Relaxed surfaces of Mn3V2O8 (Cmce)

Miller indices refer to the conventional cell with roughly a = 6.3 Å, b = 11.7 Å, c = 8.5 Å. A slab's termination, or an adsorbate's site, needn't be the most stable one. Unless it was free, the lattice is the bulk crystal's, which may come from another functional.

A (110) slab with H added as an adsorbate (1 H, 12 Mn, 32 O and 8 V atoms, net moment 19 μB), relaxed in r2SCAN with the first 38 atoms held:
53
Lattice="6.6072 0 0 0 8.4105 0 0 0 26.4852" pbc="T T F"
O 0.057 3.926 5.926
O 4.807 2.162 6.71
V 6.17 3.081 7.177
Mn 2.992 2.436 7.282
O 2.674 4.393 7.316
O 1.007 1.955 7.743
O 0.898 6.484 8.022
Mn 0.761 0.028 8.128
O 5.665 4.202 8.465
Mn 5.484 6.219 8.541
V 2.126 5.32 8.579
O 5.396 8.332 8.712
O 3.514 6.151 9.222
O 3.423 1.832 9.258
O 1.453 4.253 9.77
V 4.741 0.96 9.938
Mn 1.541 2.159 9.982
O 1.267 0.039 10.132
O 5.996 2.072 10.549
Mn 6.047 4.183 10.56
O 6.071 6.305 10.697
O 4.182 0.002 11.234
Mn 3.937 6.308 11.243
O 4.054 4.191 11.4
V 0.684 7.42 11.371
O 2.004 2.341 11.98
O 2.027 6.546 12.005
V 3.348 3.214 12.614
O 6.585 8.396 12.586
Mn 0.094 2.103 12.743
O 6.457 4.207 12.752
O 4.567 2.1 13.288
O 4.643 6.277 13.436
Mn 4.591 8.388 13.425
O 2.764 4.244 13.853
V 5.898 5.165 14.048
Mn 2.491 6.364 14.003
O 2.579 0.048 14.215
O 0.606 6.048 14.715
O 0.527 1.946 14.763
O 5.251 4.121 15.278
V 1.91 1.118 15.397
Mn 5.16 2.009 15.428
O 4.986 0.03 15.528
Mn 3.278 4.237 15.85
O 3.129 2.276 15.969
O 3.011 6.147 16.235
O 1.402 0.196 16.706
Mn 1.042 6.629 16.671
V 4.471 7.291 16.83
O 5.837 6.384 17.284
H 2.952 0.309 17.961
O 3.772 8.239 18.164

A (110) slab with H added as an adsorbate (1 H, 12 Mn, 32 O and 8 V atoms, net moment 19 μB), relaxed in r2SCAN with the first 38 atoms held:
53
Lattice="6.6072 0 0 0 8.4105 0 0 0 26.4852" pbc="T T F"
O 0.057 3.926 5.926
O 4.807 2.162 6.71
V 6.17 3.081 7.177
Mn 2.992 2.436 7.282
O 2.674 4.393 7.316
O 1.007 1.955 7.743
O 0.898 6.484 8.022
Mn 0.761 0.028 8.128
O 5.665 4.202 8.465
Mn 5.484 6.219 8.541
V 2.126 5.32 8.579
O 5.396 8.332 8.712
O 3.514 6.151 9.222
O 3.423 1.832 9.258
O 1.453 4.253 9.77
V 4.741 0.96 9.938
Mn 1.541 2.159 9.982
O 1.267 0.039 10.132
O 5.996 2.072 10.549
Mn 6.047 4.183 10.56
O 6.071 6.305 10.697
O 4.182 0.002 11.234
Mn 3.937 6.308 11.243
O 4.054 4.191 11.4
V 0.684 7.42 11.371
O 2.004 2.341 11.98
O 2.027 6.546 12.005
V 3.348 3.214 12.614
O 6.585 8.396 12.586
Mn 0.094 2.103 12.743
O 6.457 4.207 12.752
O 4.567 2.1 13.288
O 4.643 6.277 13.436
Mn 4.591 8.388 13.425
O 2.764 4.244 13.853
V 5.898 5.165 14.048
Mn 2.491 6.364 14.003
O 2.579 0.048 14.215
O 0.607 6.045 14.717
O 0.523 1.948 14.765
O 5.245 4.131 15.281
V 1.913 1.118 15.404
Mn 5.161 2.014 15.432
O 4.976 0.018 15.55
Mn 3.268 4.233 15.853
O 3.14 2.28 15.965
O 3.001 6.147 16.257
O 1.398 0.187 16.681
Mn 1.023 6.643 16.676
V 4.427 7.29 16.824
O 5.834 6.416 17.279
O 3.864 8.17 18.288
H 4.23 7.806 19.103

A (110) slab (12 Mn, 32 O and 8 V atoms, net moment 20 μB), relaxed in r2SCAN with the first 38 atoms held:
52
Lattice="6.6072 0 0 0 8.4105 0 0 0 26.4852" pbc="T T F"
O 0.057 3.926 5.926
O 4.807 2.162 6.71
V 6.17 3.081 7.177
Mn 2.992 2.436 7.282
O 2.674 4.393 7.316
O 1.007 1.955 7.743
O 0.898 6.484 8.022
Mn 0.761 0.028 8.128
O 5.665 4.202 8.465
Mn 5.484 6.219 8.541
V 2.126 5.32 8.579
O 5.396 8.332 8.712
O 3.514 6.151 9.222
O 3.423 1.832 9.258
O 1.453 4.253 9.77
V 4.741 0.96 9.938
Mn 1.541 2.159 9.982
O 1.267 0.039 10.132
O 5.996 2.072 10.549
Mn 6.047 4.183 10.56
O 6.071 6.305 10.697
O 4.182 0.002 11.234
Mn 3.937 6.308 11.243
O 4.054 4.191 11.4
V 0.684 7.42 11.371
O 2.004 2.341 11.98
O 2.027 6.546 12.005
V 3.348 3.214 12.614
O 6.585 8.396 12.586
Mn 0.094 2.103 12.743
O 6.457 4.207 12.752
O 4.567 2.1 13.288
O 4.643 6.277 13.436
Mn 4.591 8.388 13.425
O 2.764 4.244 13.853
V 5.898 5.165 14.048
Mn 2.491 6.364 14.003
O 2.579 0.048 14.215
O 0.606 6.041 14.727
O 0.517 1.948 14.761
O 5.244 4.128 15.275
V 1.905 1.116 15.405
Mn 5.155 2.015 15.441
O 4.971 8.409 15.52
Mn 3.272 4.234 15.857
O 3.134 2.28 15.962
O 3.018 6.16 16.24
O 1.355 0.192 16.67
Mn 1.028 6.649 16.701
V 4.459 7.289 16.807
O 5.822 6.375 17.283
O 3.958 8.135 18.054

A (110) slab (12 Mn, 32 O and 8 V atoms, net moment 20 μB), relaxed in HSE06+D4 with the first 38 atoms held:
52
Lattice="6.6072 0 0 0 8.4105 0 0 0 26.4852" pbc="T T F"
O 0.057 3.926 5.926
O 4.807 2.162 6.71
V 6.17 3.081 7.177
Mn 2.992 2.436 7.282
O 2.674 4.393 7.316
O 1.007 1.955 7.743
O 0.898 6.484 8.022
Mn 0.761 0.028 8.128
O 5.665 4.202 8.465
Mn 5.484 6.219 8.541
V 2.126 5.32 8.579
O 5.396 8.332 8.712
O 3.514 6.151 9.222
O 3.423 1.832 9.258
O 1.453 4.253 9.77
V 4.741 0.96 9.938
Mn 1.541 2.159 9.982
O 1.267 0.039 10.132
O 5.996 2.072 10.549
Mn 6.047 4.183 10.56
O 6.071 6.305 10.697
O 4.182 0.002 11.234
Mn 3.937 6.308 11.243
O 4.054 4.191 11.4
V 0.684 7.42 11.371
O 2.004 2.341 11.98
O 2.027 6.546 12.005
V 3.348 3.214 12.614
O 6.585 8.396 12.586
Mn 0.094 2.103 12.743
O 6.457 4.207 12.752
O 4.567 2.1 13.288
O 4.643 6.277 13.436
Mn 4.591 8.388 13.425
O 2.764 4.244 13.853
V 5.898 5.165 14.048
Mn 2.491 6.364 14.003
O 2.579 0.048 14.215
O 0.579 6.03 14.719
O 0.551 1.938 14.777
O 5.265 4.143 15.253
V 1.924 1.108 15.394
Mn 5.18 1.98 15.467
O 4.96 8.367 15.564
Mn 3.277 4.226 15.864
O 3.132 2.261 15.958
O 3.005 6.151 16.272
O 1.375 0.213 16.651
Mn 1.001 6.658 16.711
V 4.441 7.262 16.832
O 5.778 6.335 17.295
O 3.958 8.099 18.073

A (110) slab with H added as an adsorbate (1 H, 12 Mn, 32 O and 8 V atoms, net moment 19 μB), relaxed in HSE06+D4 with the first 38 atoms held:
53
Lattice="6.6072 0 0 0 8.4105 0 0 0 26.4852" pbc="T T F"
O 0.057 3.926 5.926
O 4.807 2.162 6.71
V 6.17 3.081 7.177
Mn 2.992 2.436 7.282
O 2.674 4.393 7.316
O 1.007 1.955 7.743
O 0.898 6.484 8.022
Mn 0.761 0.028 8.128
O 5.665 4.202 8.465
Mn 5.484 6.219 8.541
V 2.126 5.32 8.579
O 5.396 8.332 8.712
O 3.514 6.151 9.222
O 3.423 1.832 9.258
O 1.453 4.253 9.77
V 4.741 0.96 9.938
Mn 1.541 2.159 9.982
O 1.267 0.039 10.132
O 5.996 2.072 10.549
Mn 6.047 4.183 10.56
O 6.071 6.305 10.697
O 4.182 0.002 11.234
Mn 3.937 6.308 11.243
O 4.054 4.191 11.4
V 0.684 7.42 11.371
O 2.004 2.341 11.98
O 2.027 6.546 12.005
V 3.348 3.214 12.614
O 6.585 8.396 12.586
Mn 0.094 2.103 12.743
O 6.457 4.207 12.752
O 4.567 2.1 13.288
O 4.643 6.277 13.436
Mn 4.591 8.388 13.425
O 2.764 4.244 13.853
V 5.898 5.165 14.048
Mn 2.491 6.364 14.003
O 2.579 0.048 14.215
O 0.576 6.041 14.703
O 0.57 1.941 14.773
O 5.273 4.137 15.257
V 1.935 1.112 15.386
Mn 5.192 1.98 15.454
O 4.976 8.409 15.555
Mn 3.283 4.234 15.859
O 3.129 2.261 15.959
O 2.991 6.143 16.255
O 1.415 0.223 16.685
Mn 1.003 6.649 16.678
V 4.447 7.276 16.847
O 5.788 6.349 17.299
H 2.938 0.308 17.969
O 3.755 8.24 18.168
